Relaxed structures from a DFT study of these cases:
- (cyclopentadienyl)tris(dimethylamido)hafnium adsorbed on a full inhibitor layer of methanethiol (bound by MeSH + OH* → CH3S* + H2O; 3.3 per nm²) on amorphous HfO2 with 6.7 OH per nm²
- the reaction [CH3S]* + HfCp(NMe2)3 → NMe2* + [CH3S]Hf(C5H5)(NMe2)2 (HfCp(NMe2)3 = (cyclopentadienyl)tris(dimethylamido)hafnium) at a full inhibitor layer of methanethiol (bound by MeSH + OH* → CH3S* + H2O; 3.3 per nm²) on amorphous HfO2 with 6.7 OH per nm²
- the reaction O-H* + HfCp(NMe2)3 → O-Hf(C5H5)(NMe2)2* + HNMe2 (HfCp(NMe2)3 = (cyclopentadienyl)tris(dimethylamido)hafnium) at a full inhibitor layer of methanethiol (bound by MeSH + OH* → CH3S* + H2O; 3.3 per nm²) on amorphous HfO2 with 6.7 OH per nm²
- (cyclopentadienyl)tris(dimethylamido)hafnium adsorbed on a full inhibitor layer of methanethiol (bound by MeSH + OH* → CH3S* + H2O; 3.3 per nm²), less one molecule per cell, on amorphous HfO2 with 6.7 OH per nm²
- the reaction O-H* + HfCp(NMe2)3 → O-Hf(C5H5)(NMe2)2* + HNMe2 (HfCp(NMe2)3 = (cyclopentadienyl)tris(dimethylamido)hafnium) at a full inhibitor layer of methanethiol (bound by MeSH + OH* → CH3S* + H2O; 3.3 per nm²), less one molecule per cell, on amorphous HfO2 with 6.7 OH per nm²
- the reaction [CH3S]* + HfCp(NMe2)3 → NMe2* + [CH3S]Hf(C5H5)(NMe2)2 (HfCp(NMe2)3 = (cyclopentadienyl)tris(dimethylamido)hafnium) at a full inhibitor layer of methanethiol (bound by MeSH + OH* → CH3S* + H2O; 3.3 per nm²), less one molecule per cell, on amorphous HfO2 with 6.7 OH per nm²

They can include metastable forms and reference structures, such as a clean host or a free molecule. Learned potentials proposed many of the starting structures, and made any amorphous part.

A slab (C13H38Hf29N2O59S4), relaxed in r2SCAN+rVV10 with the first 49 atoms held:
145
Lattice="11.0452 0 0 -0.3012 10.8186 0 0 0 32.5" pbc="T T F"
H 3.936 6.808 6
O 4.147 7.473 6.655
H 0.503 1.544 7.021
H 2.618 3.776 7.005
O 1.034 0.885 7.479
O 1.971 3.436 7.627
H 6.892 8.544 7.691
O 1.544 9.102 7.869
O 9.528 8.735 8.066
Hf 3.057 7.979 8.209
H 4.377 10.627 8.22
O 2.018 6.307 8.3
O 4.565 9.685 8.312
O 6.901 8.257 8.61
Hf -0.088 9.996 8.559
O 10.165 4.413 8.75
Hf 2.333 1.742 8.914
O 4.261 1.958 8.916
Hf 1.026 4.792 8.981
H 6.879 6.044 8.958
O 9.872 0.572 9.287
O 6.962 5.309 9.578
O 7.571 2.533 9.751
Hf 8.725 8.243 9.782
O 1.72 0.124 9.932
Hf 5.617 9.168 10.042
O 1.548 3.061 10.13
Hf 8.717 4.309 10.109
O 3.958 7.954 10.117
Hf 5.618 2.347 10.356
O 9.403 6.454 10.389
O 10.53 9.066 10.431
O 5.564 0.263 10.567
Hf 8.797 1.012 10.78
O 7.66 9.826 10.836
O 0.983 5.385 10.872
O 5.046 4.194 10.951
O 6.887 7.56 10.973
O 9.74 2.813 11.216
Hf 6.206 5.764 11.69
O 1.466 8.172 11.661
Hf 0.733 10.249 11.7
Hf -0.152 6.857 11.828
Hf 0.517 3.438 11.92
O 7.726 4.499 11.956
O 4.279 2.079 12.061
O 6.846 1.814 12.203
Hf 3.387 7.977 12.179
O 5.192 9.052 12.168
O 10 0.191 12.244
O 1.024 1.513 12.379
O 4.19 6.144 12.381
O 10.284 5.034 12.603
O 2.805 10.19 12.572
Hf 5.133 0.302 12.669
Hf 7.38 8.706 12.736
Hf 4.021 3.939 12.842
O 9.397 8.124 12.795
O 2.032 4.125 13.194
O 6.83 6.85 13.389
O 6.683 10.452 13.514
Hf 7.438 3.186 13.565
O 5.782 4.326 13.649
O 0.451 9.912 13.716
O 0.387 6.88 13.902
Hf 10.809 1.08 14.001
O 8.874 1.772 14.24
O -0.023 3.166 14.292
O 3.039 8.087 14.256
O 4.455 0.14 14.612
O 3.73 2.736 14.64
Hf 10.275 5.161 14.587
Hf 10.149 8.6 14.743
Hf 2.252 10.124 14.736
O 8.29 4.748 14.783
O 7.882 8.701 14.913
Hf 7.934 0.204 15.131
O 1.566 1.181 15.136
O 6.573 1.926 15.063
H 4.864 7.361 15.138
Hf 1.883 3.375 15.195
Hf 7.479 6.617 15.263
O 9.605 10.517 15.335
O 3.22 5.177 15.396
Hf 1.897 6.857 15.418
O 9.498 6.842 15.614
O 5.452 6.925 15.78
O 0.924 8.622 15.846
O 0.772 5.119 15.867
Hf 4.852 1.728 15.974
H 10.983 1.882 16.93
H 7.468 3.469 16.892
Hf 4.486 5.346 16.924
O 4.832 3.421 16.978
O 3.074 7.097 17.129
S 3.204 10.479 17.18
H 9.262 2.015 17.338
S 6.826 0.322 17.404
O 1.832 3.162 17.394
H 3.31 8.007 17.372
H 5.816 8.815 17.411
H 2.119 2.264 17.616
C 10.254 1.727 17.723
S 6.99 5.695 17.668
H 1.244 0.285 17.752
C 7.667 4.017 17.808
H 10.194 0.645 17.913
H 10.037 6.017 17.899
H 8.738 4.067 17.988
C 6.29 9.484 18.126
C 1.792 10.699 18.296
H 7.261 9.089 18.424
H 7.161 3.521 18.634
H 1.337 7.035 18.66
H 1.508 9.729 18.705
N 10.603 2.459 18.917
C 10.482 5.911 18.878
H 5.652 9.589 19.001
H 2.382 0.541 19.11
Hf 0.983 3.917 19.296
S 3.682 4.917 19.285
C 0.666 6.466 19.285
H 8.625 2.363 19.697
H 3.242 7.284 19.739
H 4.974 6.874 19.791
C 9.656 2.099 19.964
H 8.998 4.684 20.002
C 9.938 5.209 19.983
H 9.664 1.012 20.134
C 3.97 6.54 20.059
H 0.813 0.979 20.511
C 0.88 6.108 20.638
H 9.903 2.58 20.912
N 1.688 2.855 20.901
C 10.829 5.332 21.067
H 3.933 6.431 21.143
H 1.719 6.397 21.248
C 1.38 1.489 21.284
H 2.304 0.92 21.469
H 2.682 4.499 21.785
C 2.451 3.456 21.982
H 10.702 4.902 22.049
H 3.407 2.933 22.123
H 0.799 1.457 22.219
H 1.899 3.399 22.933

A slab (C4H22Hf28O59S4), relaxed in r2SCAN+rVV10 with the first 49 atoms held:
117
Lattice="11.0452 0 0 -0.3012 10.8186 0 0 0 27.5" pbc="T T F"
H 3.936 6.808 6
O 4.147 7.473 6.655
H 0.503 1.544 7.021
H 2.618 3.776 7.005
O 1.034 0.885 7.479
O 1.971 3.436 7.627
H 6.892 8.544 7.691
O 1.544 9.102 7.869
O 9.528 8.735 8.066
Hf 3.057 7.979 8.209
H 4.377 10.627 8.22
O 2.018 6.307 8.3
O 4.565 9.685 8.312
O 6.901 8.257 8.61
Hf -0.088 9.996 8.559
O 10.165 4.413 8.75
Hf 2.333 1.742 8.914
O 4.261 1.958 8.916
Hf 1.026 4.792 8.981
H 6.879 6.044 8.958
O 9.872 0.572 9.287
O 6.962 5.309 9.578
O 7.571 2.533 9.751
Hf 8.725 8.243 9.782
O 1.72 0.124 9.932
Hf 5.617 9.168 10.042
O 1.548 3.061 10.13
Hf 8.717 4.309 10.109
O 3.958 7.954 10.117
Hf 5.618 2.347 10.356
O 9.403 6.454 10.389
O 10.53 9.066 10.431
O 5.564 0.263 10.567
Hf 8.797 1.012 10.78
O 7.66 9.826 10.836
O 0.983 5.385 10.872
O 5.046 4.194 10.951
O 6.887 7.56 10.973
O 9.74 2.813 11.215
Hf 6.206 5.764 11.69
O 1.466 8.172 11.661
Hf 0.733 10.249 11.7
Hf -0.152 6.857 11.828
Hf 0.517 3.438 11.92
O 7.726 4.499 11.956
O 4.279 2.079 12.061
O 6.846 1.814 12.203
Hf 3.387 7.977 12.179
O 5.192 9.052 12.168
O 9.97 0.188 12.258
O 1.006 1.5 12.358
O 4.179 6.152 12.359
O 10.28 5.032 12.612
O 2.803 10.186 12.59
Hf 5.129 0.315 12.68
Hf 7.379 8.715 12.736
Hf 4.024 3.962 12.8
O 9.398 8.118 12.798
O 2.04 4.133 13.184
O 6.826 6.869 13.394
O 6.658 10.449 13.542
Hf 7.38 3.186 13.598
O 5.775 4.395 13.61
O 0.424 9.891 13.71
O 0.397 6.847 13.91
Hf 10.776 1.071 13.991
O 8.839 1.796 14.278
O -0.025 3.14 14.263
O 3.035 8.063 14.264
O 3.797 2.778 14.533
O 4.42 0.163 14.643
Hf 10.279 5.124 14.595
Hf 10.13 8.609 14.744
Hf 2.223 10.09 14.741
O 8.277 4.735 14.834
O 7.895 8.701 14.914
O 6.466 1.936 15.049
O 1.574 1.157 15.052
Hf 1.935 3.317 15.143
H 4.875 7.492 15.135
Hf 7.877 0.26 15.153
Hf 7.5 6.656 15.267
O 9.571 10.535 15.345
O 3.288 5.212 15.432
Hf 1.881 6.831 15.413
O 9.516 6.828 15.601
O 5.461 7.072 15.791
O 0.911 8.598 15.836
O 0.818 5.025 15.858
Hf 4.631 1.714 15.998
H 6.314 3.601 16.809
O 2.867 2.658 16.921
O 5.351 3.612 16.857
Hf 4.507 5.547 16.924
O 3.039 7.111 17.157
S 3.11 10.406 17.21
S 6.747 0.503 17.415
H 8.318 4.073 17.513
H 3.159 8.029 17.462
H 1.33 0.721 17.618
H 2.977 3.208 17.735
H 5.823 8.994 17.663
S 6.997 6.098 17.764
C 1.61 10.798 18.16
C 6.293 9.738 18.302
H 1.032 9.882 18.276
C 7.961 4.671 18.353
H 7.283 9.399 18.599
H 8.819 5.042 18.91
H 1.408 5.697 18.874
H 7.337 4.063 19.005
H 2.199 0.372 19.133
S 3.618 4.725 19.131
H 5.677 9.895 19.184
C 2.173 5.708 19.649
H 2.463 6.737 19.851
H 1.778 5.261 20.559

A slab (C15H45Hf29N3O59S4), relaxed in r2SCAN+rVV10 with the first 49 atoms held:
155
Lattice="11.0452 0 0 -0.3012 10.8186 0 0 0 32.5" pbc="T T F"
H 3.936 6.808 6
O 4.147 7.473 6.655
H 0.503 1.544 7.021
H 2.618 3.776 7.005
O 1.034 0.885 7.479
O 1.971 3.436 7.627
H 6.892 8.544 7.691
O 1.544 9.102 7.869
O 9.528 8.735 8.066
Hf 3.057 7.979 8.209
H 4.377 10.627 8.22
O 2.018 6.307 8.3
O 4.565 9.685 8.312
O 6.901 8.257 8.61
Hf -0.088 9.996 8.559
O 10.165 4.413 8.75
Hf 2.333 1.742 8.914
O 4.261 1.958 8.916
Hf 1.026 4.792 8.981
H 6.879 6.044 8.958
O 9.872 0.572 9.287
O 6.962 5.309 9.578
O 7.571 2.533 9.751
Hf 8.725 8.243 9.782
O 1.72 0.124 9.932
Hf 5.617 9.168 10.042
O 1.548 3.061 10.13
Hf 8.717 4.309 10.109
O 3.958 7.954 10.117
Hf 5.618 2.347 10.356
O 9.403 6.454 10.389
O 10.53 9.066 10.431
O 5.564 0.263 10.567
Hf 8.797 1.012 10.78
O 7.66 9.826 10.836
O 0.983 5.385 10.872
O 5.046 4.194 10.951
O 6.887 7.56 10.973
O 9.74 2.813 11.216
Hf 6.206 5.764 11.69
O 1.466 8.172 11.661
Hf 0.733 10.249 11.7
Hf -0.152 6.857 11.828
Hf 0.517 3.438 11.92
O 7.726 4.499 11.956
O 4.279 2.079 12.061
O 6.846 1.814 12.203
Hf 3.387 7.977 12.179
O 5.192 9.052 12.168
O 9.972 0.193 12.259
O 1.012 1.502 12.364
O 4.18 6.149 12.358
O 10.275 5.03 12.6
O 2.803 10.186 12.591
Hf 5.131 0.313 12.68
Hf 7.378 8.714 12.737
Hf 4.023 3.962 12.803
O 9.394 8.118 12.799
O 2.039 4.138 13.185
O 6.818 6.868 13.397
O 6.663 10.45 13.536
Hf 7.386 3.182 13.588
O 5.776 4.382 13.613
O 0.424 9.895 13.708
O 0.392 6.846 13.904
Hf 10.785 1.075 13.997
O 8.844 1.797 14.287
O -0.021 3.149 14.258
O 3.034 8.064 14.259
O 3.78 2.775 14.545
O 4.423 0.161 14.644
Hf 10.266 5.132 14.583
Hf 10.139 8.609 14.748
Hf 2.222 10.082 14.74
O 8.268 4.736 14.829
O 7.888 8.706 14.92
O 6.467 1.92 15.038
O 1.562 1.154 15.084
Hf 7.885 0.252 15.152
Hf 1.927 3.353 15.152
H 4.866 7.487 15.192
Hf 7.493 6.659 15.269
O 9.576 10.534 15.35
O 3.243 5.191 15.449
Hf 1.894 6.814 15.413
O 9.511 6.831 15.598
O 5.464 7.059 15.832
O 0.913 8.604 15.827
O 0.777 5.037 15.87
Hf 4.636 1.717 15.986
H 6.32 3.614 16.529
O 5.383 3.605 16.756
O 2.928 2.768 16.942
Hf 4.525 5.52 16.977
O 3.034 7.125 17.136
H 10.991 1.85 17.247
S 3.167 10.36 17.197
H 8.193 3.93 17.279
S 6.784 0.508 17.432
H 10.463 3.542 17.398
H 3.181 8.056 17.388
H 1.222 0.272 17.69
S 7.051 6.008 17.745
H 5.885 8.988 17.677
H 2.455 2.613 17.78
C 10.578 2.598 17.93
H 10.678 5.996 18.005
C 7.827 4.428 18.177
C 1.679 10.524 18.227
H 9.605 2.241 18.27
C 6.36 9.733 18.312
H 1.295 9.524 18.427
H 7.359 9.402 18.594
H 7.09 3.795 18.67
H 8.66 4.602 18.855
N 4.202 5.224 18.989
C 10.848 6.325 19.022
H 4.236 3.128 19.087
H 2.226 0.209 19.159
H 2.012 6.177 19.189
H 5.755 9.88 19.204
S 0.689 2.791 19.329
H 4.467 7.298 19.281
C 1.07 6.445 19.648
C 4.17 3.994 19.747
H 8.795 6.741 19.765
C 4.428 6.364 19.852
C 9.859 6.72 19.951
H 3.247 3.891 20.336
H 5.383 6.278 20.393
H 5.013 3.94 20.455
H 7.887 2.471 20.58
H 3.635 6.488 20.603
Hf -0.09 4.605 20.841
H 9.55 2.031 20.987
H 7.102 4.76 20.951
C 0.856 6.907 20.967
C 10.506 7.065 21.16
C 8.702 2.645 21.298
N 9.057 4.059 21.351
C 7.887 4.829 21.72
H 1.615 7.106 21.708
H 8.126 5.881 21.862
H 10.027 7.399 22.069
H 2.79 5.345 22.248
H 8.355 2.285 22.278
N 1.119 4.072 22.388
H 7.451 4.453 22.657
H 10.74 2.594 22.892
H 3.128 3.76 22.936
C 2.383 4.567 22.89
H 1.374 2.145 23.217
C 0.658 2.978 23.23
H 2.279 4.971 23.908
H 0.539 3.302 24.274

A slab (C5H25Hf28NO59S3), relaxed in r2SCAN+rVV10 with the first 49 atoms held:
121
Lattice="11.0452 0 0 -0.3012 10.8186 0 0 0 32.5" pbc="T T F"
H 3.936 6.808 6
O 4.147 7.473 6.655
H 0.503 1.544 7.021
H 2.618 3.776 7.005
O 1.034 0.885 7.479
O 1.971 3.436 7.627
H 6.892 8.544 7.691
O 1.544 9.102 7.869
O 9.528 8.735 8.066
Hf 3.057 7.979 8.209
H 4.377 10.627 8.22
O 2.018 6.307 8.3
O 4.565 9.685 8.312
O 6.901 8.257 8.61
Hf -0.088 9.996 8.559
O 10.165 4.413 8.75
Hf 2.333 1.742 8.914
O 4.261 1.958 8.916
Hf 1.026 4.792 8.981
H 6.879 6.044 8.958
O 9.872 0.572 9.287
O 6.962 5.309 9.578
O 7.571 2.533 9.751
Hf 8.725 8.243 9.782
O 1.72 0.124 9.932
Hf 5.617 9.168 10.042
O 1.548 3.061 10.13
Hf 8.717 4.309 10.109
O 3.958 7.954 10.117
Hf 5.618 2.347 10.356
O 9.403 6.454 10.389
O 10.53 9.066 10.431
O 5.564 0.263 10.567
Hf 8.797 1.012 10.78
O 7.66 9.826 10.836
O 0.983 5.385 10.872
O 5.046 4.194 10.951
O 6.887 7.56 10.973
O 9.74 2.813 11.216
Hf 6.206 5.764 11.69
O 1.466 8.172 11.661
Hf 0.733 10.249 11.7
Hf -0.152 6.857 11.828
Hf 0.517 3.438 11.92
O 7.726 4.499 11.956
O 4.279 2.079 12.061
O 6.846 1.814 12.203
Hf 3.387 7.977 12.179
O 5.192 9.052 12.168
O 9.973 0.19 12.258
O 1.009 1.501 12.362
O 4.18 6.152 12.359
O 10.279 5.032 12.614
O 2.803 10.186 12.591
Hf 5.128 0.316 12.681
Hf 7.379 8.715 12.736
Hf 4.022 3.962 12.798
O 9.398 8.119 12.798
O 2.038 4.138 13.186
O 6.828 6.867 13.395
O 6.66 10.449 13.538
Hf 7.386 3.185 13.588
O 5.776 4.39 13.607
O 0.426 9.895 13.713
O 0.391 6.848 13.913
Hf 10.78 1.073 13.995
O 8.841 1.795 14.275
O -0.025 3.142 14.265
O 3.032 8.065 14.264
O 3.79 2.774 14.52
O 4.42 0.162 14.645
Hf 10.271 5.124 14.599
Hf 10.131 8.608 14.746
Hf 2.223 10.088 14.744
O 8.266 4.735 14.843
O 7.892 8.703 14.913
O 6.467 1.931 15.035
O 1.576 1.163 15.068
Hf 1.937 3.322 15.145
H 4.877 7.475 15.134
Hf 7.878 0.259 15.15
Hf 7.49 6.662 15.272
O 9.571 10.535 15.345
O 3.272 5.208 15.441
Hf 1.883 6.828 15.413
O 9.51 6.83 15.61
O 5.463 7.063 15.794
O 0.91 8.6 15.836
O 0.806 5.027 15.863
Hf 4.627 1.719 15.99
H 6.329 3.633 16.468
O 5.409 3.626 16.76
O 2.898 2.694 16.94
Hf 4.499 5.52 16.95
O 3.028 7.106 17.163
S 3.103 10.417 17.217
S 6.743 0.511 17.415
H 3.141 8.021 17.474
H 3.109 3.39 17.628
H 1.403 0.84 17.693
H 5.823 8.999 17.65
S 6.997 6.126 17.79
H 7.816 3.829 17.934
H 9.108 5.041 18.108
H 0.947 9.936 18.131
C 1.597 10.809 18.156
C 6.28 9.744 18.297
C 8.082 4.789 18.375
H 1.707 5.604 18.586
H 7.266 9.406 18.61
N 3.625 4.738 18.689
H 2.168 0.231 19.183
H 5.383 3.691 19.22
H 5.648 9.899 19.169
C 2.359 5.112 19.304
H 7.998 4.718 19.458
C 4.427 3.986 19.651
H 1.839 4.22 19.684
H 3.905 3.07 19.969
H 2.505 5.79 20.156
H 4.624 4.579 20.555

A slab (C14H43Hf29N3O60S3), relaxed in r2SCAN+rVV10 with the first 49 atoms held:
152
Lattice="11.0452 0 0 -0.3012 10.8186 0 0 0 32.5" pbc="T T F"
H 3.936 6.808 6
O 4.147 7.473 6.655
H 0.503 1.544 7.021
H 2.618 3.776 7.005
O 1.034 0.885 7.479
O 1.971 3.436 7.627
H 6.892 8.544 7.691
O 1.544 9.102 7.869
O 9.528 8.735 8.066
Hf 3.057 7.979 8.209
H 4.377 10.627 8.22
O 2.018 6.307 8.3
O 4.565 9.685 8.312
O 6.901 8.257 8.61
Hf -0.088 9.996 8.559
O 10.165 4.413 8.75
Hf 2.333 1.742 8.914
O 4.261 1.958 8.916
Hf 1.026 4.792 8.981
H 6.879 6.044 8.958
O 9.872 0.572 9.287
O 6.962 5.309 9.578
O 7.571 2.533 9.751
Hf 8.725 8.243 9.782
O 1.72 0.124 9.932
Hf 5.617 9.168 10.042
O 1.548 3.061 10.13
Hf 8.717 4.309 10.109
O 3.958 7.954 10.117
Hf 5.618 2.347 10.356
O 9.403 6.454 10.389
O 10.53 9.066 10.431
O 5.564 0.263 10.567
Hf 8.797 1.012 10.78
O 7.66 9.826 10.836
O 0.983 5.385 10.872
O 5.046 4.194 10.951
O 6.887 7.56 10.973
O 9.74 2.813 11.216
Hf 6.206 5.764 11.69
O 1.466 8.172 11.661
Hf 0.733 10.249 11.7
Hf -0.152 6.857 11.828
Hf 0.517 3.438 11.92
O 7.726 4.499 11.956
O 4.279 2.079 12.061
O 6.846 1.814 12.203
Hf 3.387 7.977 12.179
O 5.192 9.052 12.168
O 9.974 0.19 12.259
O 1.01 1.502 12.363
O 4.184 6.154 12.365
O 10.284 5.033 12.611
O 2.801 10.187 12.588
Hf 5.135 0.317 12.678
Hf 7.383 8.707 12.738
Hf 4.026 3.963 12.801
O 9.401 8.123 12.799
O 2.043 4.136 13.183
O 6.859 6.852 13.388
O 6.665 10.447 13.531
Hf 7.385 3.185 13.601
O 5.775 4.394 13.623
O 0.425 9.894 13.715
O 0.383 6.856 13.916
Hf 10.781 1.072 13.994
O 8.843 1.79 14.277
O -0.021 3.145 14.261
O 3.027 8.072 14.255
O 3.793 2.776 14.53
O 4.418 0.167 14.637
Hf 10.271 5.126 14.594
Hf 10.127 8.6 14.749
Hf 2.226 10.094 14.735
O 8.282 4.731 14.8
O 7.894 8.703 14.922
H 4.819 7.556 15.002
Hf 7.886 0.243 15.143
O 1.578 1.166 15.065
O 6.471 1.93 15.055
Hf 1.937 3.327 15.141
Hf 7.469 6.636 15.282
O 3.306 5.217 15.419
Hf 1.887 6.83 15.413
O 9.578 10.532 15.352
O 9.49 6.823 15.62
O 5.417 7.181 15.672
O 0.829 5.039 15.845
O 0.908 8.591 15.843
Hf 4.634 1.722 15.992
O 5.338 3.612 16.85
H 6.3 3.656 16.771
Hf 4.606 5.623 16.835
O 2.873 2.677 16.939
H 9.931 3.46 16.871
O 6.758 5.868 17.116
O 3.073 7.123 17.134
S 3.111 10.401 17.212
S 6.714 0.468 17.378
H 3.198 8.052 17.407
H 1.318 0.695 17.596
H 10.028 1.888 17.679
H 8.525 2.822 17.733
H 3.003 3.25 17.718
H 5.932 8.934 17.674
C 9.615 2.907 17.772
H 7.24 5.643 17.955
C 1.593 10.77 18.142
H 0.832 4.291 18.176
H 8.595 7.467 18.193
H 1.02 9.849 18.234
C 6.281 9.74 18.32
H 9.84 6.249 18.498
H 7.259 9.495 18.73
H 0.936 2.694 18.933
N 10.056 3.575 18.973
C 0.459 3.682 19.011
C 9.058 6.845 18.973
H 2.16 0.336 19.125
S 3.908 4.912 19.15
H 5.572 9.889 19.132
H 6.148 2.872 19.277
H 1.941 6.326 19.351
H 6.451 7.331 19.359
N 8.065 5.986 19.623
H 8.185 1.184 19.747
H 9.532 7.535 19.688
H 0.79 4.149 19.937
C 2.853 6.177 19.926
H 3.385 7.126 20
C 6.716 2.791 20.193
C 6.989 6.807 20.161
C 7.78 1.897 20.448
Hf 8.804 4.209 20.442
H 6.261 6.201 20.695
H 7.375 7.579 20.845
H 2.598 5.835 20.929
C 6.516 3.572 21.36
H 5.746 4.318 21.476
C 8.233 2.123 21.771
N 10.109 4.951 21.811
H 9.425 6.934 21.86
H -0.038 3.064 22.072
H 9.042 1.6 22.261
C 7.446 3.152 22.337
H 0.094 6.739 22.261
C 10.142 6.286 22.366
C -0.03 4.066 22.512
H 1.007 4.429 22.454
H 7.553 3.555 23.333
H 9.897 6.286 23.439
H 10.759 3.97 23.579

A slab (C14H43Hf29N3O60S3), relaxed in r2SCAN+rVV10 with the first 49 atoms held:
152
Lattice="11.0452 0 0 -0.3012 10.8186 0 0 0 32.5" pbc="T T F"
H 3.936 6.808 6
O 4.147 7.473 6.655
H 0.503 1.544 7.021
H 2.618 3.776 7.005
O 1.034 0.885 7.479
O 1.971 3.436 7.627
H 6.892 8.544 7.691
O 1.544 9.102 7.869
O 9.528 8.735 8.066
Hf 3.057 7.979 8.209
H 4.377 10.627 8.22
O 2.018 6.307 8.3
O 4.565 9.685 8.312
O 6.901 8.257 8.61
Hf -0.088 9.996 8.559
O 10.165 4.413 8.75
Hf 2.333 1.742 8.914
O 4.261 1.958 8.916
Hf 1.026 4.792 8.981
H 6.879 6.044 8.958
O 9.872 0.572 9.287
O 6.962 5.309 9.578
O 7.571 2.533 9.751
Hf 8.725 8.243 9.782
O 1.72 0.124 9.932
Hf 5.617 9.168 10.042
O 1.548 3.061 10.13
Hf 8.717 4.309 10.109
O 3.958 7.954 10.117
Hf 5.618 2.347 10.356
O 9.403 6.454 10.389
O 10.53 9.066 10.431
O 5.564 0.263 10.567
Hf 8.797 1.012 10.78
O 7.66 9.826 10.836
O 0.983 5.385 10.872
O 5.046 4.194 10.951
O 6.887 7.56 10.973
O 9.74 2.813 11.216
Hf 6.206 5.764 11.69
O 1.466 8.172 11.661
Hf 0.733 10.249 11.7
Hf -0.152 6.857 11.828
Hf 0.517 3.438 11.92
O 7.726 4.499 11.956
O 4.279 2.079 12.061
O 6.846 1.814 12.203
Hf 3.387 7.977 12.179
O 5.192 9.052 12.168
O 9.97 0.188 12.259
O 1.007 1.499 12.36
O 4.184 6.154 12.364
O 10.283 5.035 12.61
O 2.801 10.185 12.586
Hf 5.13 0.316 12.68
Hf 7.384 8.716 12.734
Hf 4.026 3.963 12.802
O 9.401 8.121 12.799
O 2.043 4.135 13.181
O 6.851 6.86 13.382
O 6.661 10.448 13.538
Hf 7.384 3.182 13.601
O 5.776 4.393 13.623
O 0.423 9.894 13.713
O 0.387 6.854 13.918
Hf 10.776 1.072 13.994
O 8.838 1.787 14.277
O -0.025 3.144 14.251
O 3.03 8.07 14.259
O 3.79 2.774 14.531
O 4.412 0.168 14.639
Hf 10.277 5.125 14.592
Hf 10.132 8.603 14.749
Hf 2.222 10.092 14.739
O 8.282 4.736 14.796
O 7.898 8.706 14.916
H 4.84 7.577 15.041
O 1.573 1.166 15.065
O 6.47 1.921 15.061
Hf 1.934 3.326 15.14
Hf 7.881 0.241 15.154
Hf 7.479 6.648 15.262
O 3.311 5.221 15.416
Hf 1.893 6.825 15.422
O 9.577 10.533 15.354
O 9.494 6.824 15.624
O 5.441 7.188 15.7
O 0.835 5.031 15.837
O 0.912 8.595 15.839
Hf 4.626 1.719 15.995
H 6.316 3.607 16.722
O 5.355 3.618 16.802
Hf 4.619 5.614 16.83
O 2.866 2.691 16.942
H 10.325 2.66 17.053
O 6.793 5.9 17.124
O 3.083 7.12 17.141
H 8.573 2.843 17.2
S 3.092 10.41 17.218
H 9.623 4.28 17.299
S 6.688 0.442 17.388
H 3.212 8.054 17.397
C 9.535 3.226 17.582
H 1.413 0.855 17.703
H 2.994 3.259 17.726
H 10.837 6.73 17.721
H 6.192 8.863 17.712
H 7.358 5.437 17.755
H 0.898 9.934 18.049
C 1.569 10.787 18.138
H 8.797 7.819 18.249
C 6.257 9.732 18.366
H 0.489 5.505 18.789
C -0.093 6.432 18.771
H 10.446 1.132 18.941
N 9.659 3.092 19.009
H 7.133 9.656 19.007
H 5.354 9.795 18.97
S 4.023 4.841 19.126
H 2.117 0.152 19.183
H 8.689 1.209 19.171
H 0.498 7.209 19.278
C 8.907 7.502 19.298
C 9.638 1.701 19.425
N 9.642 6.264 19.394
H 3.032 7.018 19.561
H 7.908 7.406 19.723
H 9.425 8.323 19.821
C 3.185 6.105 20.131
H 6.664 3.094 20.241
H 6.536 5.746 20.2
H 1.025 2.709 20.269
H 9.792 1.617 20.506
Hf 9.523 4.516 20.459
H 2.217 5.721 20.45
C 7.15 3.755 20.944
C 7.098 5.165 20.915
H 3.801 6.309 21.006
C 1.22 3.207 21.221
H 2.255 3.573 21.194
N 0.279 4.291 21.435
H 1.169 2.451 22.024
C 7.96 3.376 22.039
C 7.859 5.661 22.005
H 8.016 6.702 22.248
H 8.204 2.365 22.332
C 0.607 5.018 22.645
H 1.643 5.385 22.623
C 8.386 4.555 22.704
H -0.042 5.889 22.77
H 0.511 4.394 23.549
H 9.013 4.591 23.581
